Relaxed point defects in InAl3P4 (Pmn21)

Each is one defect in a periodic cell, named by the atoms that it adds and removes. Nearby atoms may have rearranged, and its site needn't be the most stable one. Unless it was free, the lattice is the bulk crystal's, which may come from another functional.

Si in place of one P atom (Al24In8P31Si, charge +1, atomic moments summing to 1 μB), relaxed in r2SCAN:
64
Lattice="7.8752 6.8119 -6.4732 7.8752 -6.8119 -6.4732 -7.8752 6.8119 -6.4732" pbc="T T T"
P 7.874 5.695 -16.883
Al 5.915 4.527 -16.196
Al 9.834 4.528 -16.196
P 7.875 1.281 -13.811
P 2.064 4.492 -13.817
P 5.806 4.506 -13.818
P 9.945 4.506 -13.819
P 2.076 11.305 -13.817
P 3.96 1.104 -13.624
P 11.789 1.104 -13.626
P 3.909 7.904 -13.632
Al 1.986 2.288 -12.98
Al 5.913 2.293 -12.945
Al 9.837 2.293 -12.944
Al 3.925 5.635 -12.938
In -0.002 5.687 -12.933
In 7.876 5.671 -12.885
Al 1.96 9.114 -12.945
P 3.937 -1.28 -10.57
P 11.812 -1.281 -10.571
P -1.893 2.33 -10.622
P 1.891 2.33 -10.622
P 6.008 2.323 -10.576
P 9.741 2.322 -10.575
P 3.935 5.53 -10.569
P -1.866 9.136 -10.579
P 1.865 9.136 -10.578
P 7.876 -1.103 -10.386
P 0 5.704 -10.377
P 7.874 5.701 -10.35
Al -0.001 1.184 -9.815
Al 5.913 -2.273 -9.71
Al 9.838 -2.274 -9.709
In 3.935 1.123 -9.721
In 11.815 1.123 -9.722
Al 7.874 1.171 -9.713
Al -1.961 4.512 -9.729
Al 1.961 4.511 -9.727
Al 5.904 4.518 -9.713
Al 9.844 4.519 -9.713
In -3.917 7.919 -9.701
In 3.916 7.919 -9.702
Al -0.001 7.979 -9.711
Si 0 1.32 -7.403
P 7.874 -5.533 -7.334
P 5.809 -2.32 -7.346
P 7.876 1.27 -7.337
P -2.058 4.474 -7.348
P 2.056 4.472 -7.346
P 5.799 4.493 -7.343
P 3.965 1.092 -7.159
Al 5.887 -4.524 -6.507
Al 3.95 -1.177 -6.464
Al 5.915 2.301 -6.473
Al -3.934 5.639 -6.463
Al 3.933 5.64 -6.463
In -0.001 5.698 -6.465
In 7.875 5.692 -6.486
Al -2.064 2.295 -6.404
Al 2.062 2.293 -6.403
P 3.938 -1.282 -4.094
P -1.887 2.326 -4.062
P 1.887 2.326 -4.062
Al 0 1.17 -3.224

Si in place of one P atom (Al24In8P31Si, charge +3), loosely relaxed in r2SCAN:
64
Lattice="7.8752 6.8119 -6.4732 7.8752 -6.8119 -6.4732 -7.8752 6.8119 -6.4732" pbc="T T T"
P 7.96 5.705 -16.863
Al 5.993 4.497 -16.163
Al 9.872 4.483 -16.147
In 3.91 7.832 -16.109
P 2.102 4.59 -13.916
P 7.863 1.26 -13.805
P 5.838 4.484 -13.807
P 9.965 4.475 -13.792
P 2.093 11.297 -13.802
P 11.8 1.092 -13.627
P 3.971 7.915 -13.588
P 3.827 1.18 -13.499
Al 1.78 2.431 -13.118
Al 5.871 2.287 -12.971
Al 9.857 2.272 -12.965
Al 3.97 5.625 -12.958
Al 1.999 9.107 -12.956
In 0.03 12.487 -12.962
In 7.898 5.628 -12.898
Si 0.618 3.093 -10.925
P -1.665 2.374 -10.665
P 3.95 -1.333 -10.581
P 11.908 -1.305 -10.574
P 6.071 2.341 -10.598
P 9.829 2.323 -10.587
P 3.958 5.452 -10.573
P -1.827 9.071 -10.55
P 1.916 9.094 -10.583
P 0.067 5.499 -10.486
P 7.889 -1.1 -10.372
P 7.905 5.676 -10.369
Al 9.874 -2.267 -9.787
Al 5.947 -2.319 -9.702
Al 7.946 1.172 -9.707
Al -2.001 4.545 -9.674
Al 5.957 4.519 -9.673
Al 9.871 4.523 -9.693
In 3.966 7.887 -9.703
Al 0.067 8.008 -9.681
In 4.308 0.913 -9.567
In -3.938 7.953 -9.614
Al -0.069 1.042 -9.461
Al 2.069 4.642 -9.461
P 7.82 -5.596 -7.424
P 5.818 -2.309 -7.333
P 7.888 1.337 -7.344
P -2.072 4.52 -7.325
P 5.826 4.482 -7.315
P -0.006 1.258 -7.19
P 2.085 4.507 -7.186
P 3.948 1.102 -7.102
Al 5.896 -4.541 -6.592
In 7.901 -1.067 -6.62
Al 5.918 2.297 -6.45
Al -3.957 5.679 -6.479
Al 4.003 5.661 -6.451
Al 3.945 -1.189 -6.444
Al -1.988 2.327 -6.444
Al 1.991 2.276 -6.433
In -0.026 5.707 -6.432
P 3.95 -1.248 -4.07
P -1.867 2.303 -4.095
P 1.902 2.318 -4.082
Al 0.015 1.144 -3.3

Si in place of one P atom (Al24In8P31Si, charge +2, atomic moments summing to 0.5 μB), loosely relaxed in r2SCAN:
64
Lattice="7.8752 6.8119 -6.4732 7.8752 -6.8119 -6.4732 -7.8752 6.8119 -6.4732" pbc="T T T"
P 7.892 5.573 -16.876
Al 5.898 4.469 -16.168
Al 9.875 4.465 -16.174
In 3.964 7.902 -16.154
P 2.073 4.548 -13.853
P 7.877 1.309 -13.785
P 5.811 4.485 -13.807
P 9.963 4.484 -13.81
P 2.083 11.299 -13.807
P 3.918 1.113 -13.605
P 11.851 1.125 -13.574
P 3.971 7.93 -13.615
Al 1.916 2.322 -13.103
Al 3.949 5.639 -12.954
In 0.019 5.729 -12.954
Al 1.986 9.104 -12.961
Al 5.879 2.289 -12.946
Al 9.871 2.292 -12.948
In 7.889 5.607 -12.892
Si 1.356 2.504 -10.72
P 3.919 -1.279 -10.578
P 11.858 -1.27 -10.576
P 5.921 2.318 -10.568
P 9.769 2.328 -10.574
P -1.381 2.408 -10.634
P 3.943 5.527 -10.573
P -1.889 9.105 -10.586
P 1.916 9.1 -10.584
P 7.871 -1.089 -10.385
P 7.887 5.681 -10.366
P 0.013 5.806 -10.39
Al 5.92 -2.252 -9.687
Al 9.843 -2.245 -9.731
In 3.809 1.094 -9.669
Al 7.853 1.167 -9.689
Al 5.912 4.527 -9.696
Al 9.861 4.526 -9.695
Al -1.887 4.577 -9.686
In -3.942 7.9 -9.694
In 3.968 7.933 -9.665
Al 0.012 8.07 -9.68
Al 1.947 4.683 -9.622
Al -0.001 0.862 -9.434
P 7.87 -5.584 -7.432
P 5.831 -2.299 -7.322
P 7.877 1.308 -7.333
P -2.054 4.505 -7.329
P 2.072 4.526 -7.287
P 5.811 4.49 -7.334
P -0.002 1.233 -7.173
P 3.914 1.109 -7.129
Al 5.986 -4.518 -6.533
Al 3.945 -1.182 -6.465
Al 5.896 2.292 -6.488
Al -3.94 5.646 -6.479
In -0.009 5.722 -6.455
Al 3.969 5.652 -6.466
In 7.887 5.681 -6.502
Al -1.983 2.316 -6.443
Al 1.99 2.308 -6.436
P 3.971 -1.32 -4.093
P 1.893 2.342 -4.081
P -1.881 2.354 -4.088
Al 0 1.17 -3.306

Si in place of one P atom (Al60In20P79Si, charge -1), relaxed in r2SCAN:
160
Lattice="-15.7505 0 0 -7.8752 -6.8119 12.9464 -7.8752 13.6239 6.4732" pbc="T T T"
P -17.642 2.303 2.371
P -13.859 2.302 2.372
P -9.746 2.316 2.372
P -6.006 2.316 2.373
P -15.751 -1.103 2.57
P -7.876 -1.111 2.564
In -11.814 1.108 3.237
In -3.935 1.109 3.237
Al -15.75 1.188 3.226
Al -7.876 1.17 3.23
Al -17.728 4.519 3.237
Al -13.774 4.519 3.238
Al -9.829 4.527 3.228
Al -5.922 4.527 3.228
P -17.816 -2.324 5.605
P -13.686 -2.323 5.605
P -9.94 -2.326 5.606
P -5.811 -2.325 5.607
P -15.749 1.279 5.612
P -7.874 1.273 5.608
P -17.84 4.472 5.63
P -13.662 4.473 5.631
P -9.939 4.489 5.608
P -5.812 4.49 5.608
P -15.749 8.114 5.632
P -7.874 8.087 5.611
P -21.562 11.304 5.609
P -17.821 11.307 5.608
P -13.681 11.308 5.609
P -9.939 11.301 5.609
P -19.688 1.097 5.798
P -11.81 1.097 5.798
P -19.684 7.914 5.8
P -11.816 7.914 5.8
In -15.751 5.686 6.431
Al -19.689 -1.177 6.468
Al -11.812 -1.178 6.468
In -15.751 -1.116 6.478
In -7.876 -1.124 6.483
Al -17.729 2.281 6.478
Al -13.77 2.282 6.479
Al -9.851 2.284 6.463
Al -5.897 2.285 6.463
Al -19.69 5.634 6.479
Al -11.811 5.633 6.48
In -7.876 5.685 6.48
Al -21.646 9.095 6.462
Al -17.723 9.101 6.472
Al -13.776 9.102 6.474
Al -9.854 9.094 6.462
Al -19.689 12.451 6.471
In -15.75 12.5 6.477
Al -11.811 12.452 6.47
In -7.876 12.508 6.484
P -17.624 -4.486 8.845
P -13.879 -4.486 8.846
P -9.742 -4.487 8.835
P -6.011 -4.488 8.836
P -19.688 -1.274 8.843
P -11.816 -1.274 8.843
P -21.751 2.323 8.837
P -9.752 2.325 8.837
P -21.755 9.13 8.843
P -17.622 9.127 8.85
P -9.747 9.131 8.843
P -19.683 12.331 8.847
P -11.82 12.332 8.847
P -17.625 2.312 8.855
P -13.877 2.312 8.856
P -19.691 5.537 8.857
P -11.812 5.537 8.858
P -13.88 9.126 8.852
P -15.752 -1.104 9.038
P -7.877 -1.098 9.032
P -23.627 5.705 9.041
P -15.752 5.696 9.015
Al -21.664 -2.285 9.699
Al -17.715 -2.283 9.705
Al -13.787 -2.283 9.705
Al -9.839 -2.285 9.698
In -19.693 1.12 9.729
In -11.807 1.121 9.73
Al -15.751 1.172 9.719
Al -7.876 1.184 9.703
Al -21.663 4.524 9.708
Al -17.71 4.523 9.701
Al -13.792 4.523 9.7
Al -9.839 4.525 9.709
In -19.689 7.935 9.72
In -11.811 7.935 9.72
Al -23.626 7.984 9.705
Al -15.751 7.967 9.697
Al -21.664 11.336 9.7
Al -17.711 11.328 9.704
Al -13.79 11.328 9.704
Al -9.837 11.337 9.7
P -15.749 -5.534 12.087
P -7.874 -5.533 12.085
P -21.566 -2.321 12.055
P -17.817 -2.32 12.08
P -13.684 -2.319 12.08
P -9.935 -2.323 12.054
P -23.624 1.271 12.061
P -15.749 1.273 12.096
P -21.56 4.489 12.084
P -17.818 4.486 12.082
P -13.683 4.487 12.082
P -9.942 4.489 12.084
P -23.624 8.086 12.084
P -15.749 8.079 12.077
P -19.689 -5.706 12.276
P -11.81 -5.706 12.275
P -19.695 1.099 12.283
P -11.804 1.099 12.284
P -19.689 7.917 12.276
P -11.81 7.918 12.276
Al -21.649 -4.51 12.941
Al -17.726 -4.524 12.94
Al -13.773 -4.523 12.941
Al -9.85 -4.511 12.94
Al -19.703 -1.188 12.945
Al -11.797 -1.189 12.944
Al -25.581 2.28 12.944
Al -21.668 2.28 12.944
Al -17.731 2.28 12.945
Al -13.768 2.281 12.946
Al -19.689 5.637 12.943
Al -11.812 5.637 12.943
Al -25.598 9.098 12.941
Al -21.651 9.099 12.942
Al -17.721 9.093 12.935
Al -13.778 9.094 12.936
In -23.626 -1.125 13.021
In -15.75 -1.129 12.959
In -23.626 5.685 12.957
In -15.751 5.682 12.954
P -19.662 -1.29 15.321
P -11.841 -1.289 15.32
P -17.631 2.321 15.323
P -13.87 2.32 15.324
P -25.501 2.362 15.319
P -21.75 2.361 15.32
P -27.574 5.558 15.322
P -19.679 5.557 15.322
Si -23.627 -1.098 15.548
P -15.752 -1.102 15.516
P -23.627 5.719 15.516
P -15.752 5.707 15.512
In -27.538 1.11 16.178
In -19.711 1.11 16.178
Al -23.625 1.203 16.186
Al -15.751 1.179 16.177
Al -25.601 4.545 16.174
Al -21.652 4.545 16.174
Al -17.715 4.526 16.177
Al -13.787 4.526 16.176
In -19.68 7.95 16.194
In -27.572 7.951 16.194
Al -23.626 7.993 16.182
Al -15.751 7.988 16.182

Si in place of one P atom (Al60In20P79Si, atomic moments summing to 0.5 μB), relaxed in r2SCAN:
160
Lattice="-15.7505 0 0 -7.8752 -6.8119 12.9464 -7.8752 13.6239 6.4732" pbc="T T T"
P -17.645 2.323 2.367
P -9.747 2.325 2.367
P -6.013 2.319 2.368
P -13.885 2.356 2.365
P -15.752 -1.085 2.563
P -7.878 -1.109 2.564
In -11.817 1.137 3.238
In -3.945 1.118 3.235
Al -15.758 1.204 3.232
Al -7.879 1.17 3.23
Al -9.814 4.53 3.233
Al -5.934 4.523 3.23
Al -17.786 4.532 3.253
Al -13.697 4.565 3.257
P -17.816 -2.324 5.602
P -13.689 -2.322 5.603
P -9.944 -2.324 5.604
P -5.81 -2.325 5.606
P -15.753 1.282 5.612
P -7.877 1.271 5.607
P -17.848 4.478 5.635
P -13.663 4.491 5.631
P -9.941 4.488 5.608
P -5.816 4.488 5.607
P -7.875 8.083 5.611
P -21.565 11.303 5.607
P -17.819 11.3 5.608
P -13.683 11.303 5.609
P -9.941 11.304 5.607
P -15.747 8.103 5.654
P -19.691 1.1 5.793
P -11.814 1.105 5.793
P -19.693 7.912 5.803
P -11.807 7.918 5.802
Al -19.687 -1.177 6.463
Al -11.818 -1.176 6.464
In -15.753 -1.119 6.476
In -7.876 -1.127 6.477
Al -17.734 2.277 6.477
Al -13.776 2.282 6.475
Al -9.851 2.283 6.464
Al -5.901 2.283 6.462
Al -19.703 5.634 6.488
Al -11.802 5.642 6.489
In -15.763 5.672 6.462
In -7.877 5.685 6.483
Al -21.654 9.098 6.466
Al -17.741 9.099 6.48
Al -13.762 9.102 6.484
Al -9.846 9.101 6.465
Al -19.695 12.449 6.468
In -15.75 12.497 6.481
Al -11.811 12.451 6.469
In -7.878 12.509 6.478
P -17.621 -4.491 8.843
P -13.882 -4.492 8.843
P -9.746 -4.492 8.832
P -6.004 -4.499 8.833
P -19.683 -1.272 8.837
P -11.82 -1.272 8.838
P -21.753 2.322 8.838
P -9.75 2.322 8.839
P -21.759 9.139 8.843
P -9.744 9.14 8.843
P -11.819 12.342 8.845
P -19.694 12.356 8.845
P -17.625 2.317 8.851
P -13.88 2.319 8.85
P -19.696 5.541 8.862
P -11.809 5.542 8.862
P -17.632 9.135 8.851
P -13.876 9.128 8.856
P -15.752 -1.102 9.034
P -7.875 -1.109 9.027
P -23.628 5.707 9.041
P -15.755 5.702 9.027
Al -21.655 -2.29 9.682
Al -17.712 -2.285 9.699
Al -13.79 -2.285 9.7
Al -9.845 -2.288 9.685
In -19.692 1.122 9.72
In -11.81 1.122 9.722
Al -15.752 1.174 9.713
Al -7.874 1.173 9.695
Al -21.667 4.523 9.708
Al -17.716 4.525 9.703
Al -13.79 4.528 9.703
Al -9.836 4.523 9.709
In -19.697 7.939 9.724
In -11.804 7.941 9.724
Al -23.627 7.988 9.705
Al -15.754 7.98 9.701
Al -21.67 11.346 9.7
Al -17.717 11.342 9.704
Al -13.789 11.334 9.705
Al -9.836 11.347 9.699
P -21.552 -2.322 12.043
P -9.948 -2.326 12.044
P -15.752 -5.542 12.084
P -7.879 -5.532 12.082
P -17.813 -2.325 12.074
P -13.688 -2.323 12.075
P -23.621 1.257 12.063
P -15.748 1.271 12.09
P -21.562 4.483 12.085
P -17.818 4.488 12.082
P -13.686 4.489 12.082
P -9.938 4.477 12.087
P -23.625 8.083 12.083
P -15.751 8.083 12.077
P -19.692 -5.708 12.273
P -11.815 -5.707 12.273
P -19.688 1.102 12.276
P -11.809 1.099 12.278
P -19.693 7.915 12.277
P -11.808 7.913 12.278
Al -21.656 -4.509 12.929
Al -17.727 -4.527 12.935
Al -13.777 -4.526 12.937
Al -9.856 -4.513 12.933
Al -19.692 -1.183 12.928
Al -11.808 -1.187 12.933
Al -25.585 2.265 12.935
Al -21.661 2.272 12.933
Al -17.725 2.283 12.938
Al -13.772 2.283 12.941
Al -19.689 5.634 12.942
Al -11.811 5.631 12.941
Al -25.598 9.097 12.939
Al -21.654 9.098 12.94
Al -17.726 9.092 12.932
Al -13.776 9.091 12.932
In -23.627 -1.154 12.971
In -15.75 -1.129 12.954
In -23.625 5.684 12.951
In -15.752 5.686 12.952
P -19.631 -1.261 15.308
P -11.864 -1.279 15.312
P -25.492 2.304 15.32
P -21.733 2.339 15.315
P -17.615 2.332 15.315
P -13.876 2.324 15.319
P -27.561 5.534 15.321
P -19.68 5.549 15.32
Si -23.648 -1.131 15.506
P -15.75 -1.097 15.51
P -23.624 5.702 15.511
P -15.748 5.711 15.509
In -27.567 1.11 16.191
In -19.674 1.129 16.19
Al -23.59 1.24 16.242
Al -15.748 1.18 16.179
Al -25.587 4.523 16.179
Al -21.648 4.542 16.179
Al -17.709 4.533 16.177
Al -13.788 4.527 16.176
In -27.562 7.94 16.189
In -19.684 7.948 16.191
Al -23.626 7.985 16.18
Al -15.752 7.99 16.178
